Relaxed point defects in Mg2Hf3Se8 (P213)

Each is one defect in a periodic cell, named by the atoms that it adds and removes. Nearby atoms may have rearranged, and its site needn't be the most stable one. Unless it was free, the lattice is the bulk crystal's, which may come from another functional.

One interstitial Li atom (Hf12LiMg8Se32), relaxed in r2SCAN+rVV10 with the lattice free:
53
Lattice="10.971 -0.0016 -0.0016 -0.0016 10.971 -0.0016 -0.0016 -0.0016 10.971" pbc="T T T"
Hf 6.844 1.301 1.251
Se 1.36 4.201 1.267
Mg 9.612 4.182 1.301
Hf 1.257 6.842 1.296
Se 9.645 6.921 1.316
Hf 4.195 9.618 1.251
Se 6.854 9.605 1.344
Se 4.203 1.272 1.354
Se 1.507 9.527 1.435
Se 9.528 1.439 1.501
Se 6.903 3.979 1.478
Se 4.022 6.914 1.459
Li 2.723 2.721 2.716
Se 6.916 1.463 4.016
Se 9.502 4 4.041
Se 1.484 6.901 3.975
Se 4.047 9.5 3.996
Se 6.821 6.808 4.059
Hf 9.62 1.255 4.189
Se 1.274 1.358 4.197
Se 4.168 4.166 4.161
Hf 6.858 4.224 4.209
Hf 4.216 6.856 4.219
Mg 1.307 9.61 4.178
Se 9.537 9.629 4.167
Mg 10.955 5.512 5.466
Mg 5.472 10.953 5.507
Hf 1.303 1.255 6.837
Se 9.607 1.348 6.848
Se 6.81 4.064 6.815
Se 4.065 6.819 6.804
Mg 6.806 6.804 6.8
Hf 9.68 9.639 6.764
Se 3.981 1.482 6.897
Se 1.465 4.02 6.91
Hf 4.226 4.214 6.852
Se 9.534 6.975 6.949
Se 1.322 9.643 6.917
Se 6.955 9.532 6.971
Se 1.441 1.505 9.522
Se 4.002 4.046 9.495
Se 9.63 4.172 9.531
Se 6.977 6.953 9.527
Se 9.511 9.509 9.504
Mg 4.184 1.305 9.606
Se 6.923 1.321 9.639
Hf 1.257 4.193 9.614
Se 1.35 6.852 9.601
Se 4.174 9.535 9.624
Hf 6.77 9.678 9.635
Hf 9.641 6.769 9.674
Mg 5.513 5.471 10.949
Mg 0.003 0.002 10.97
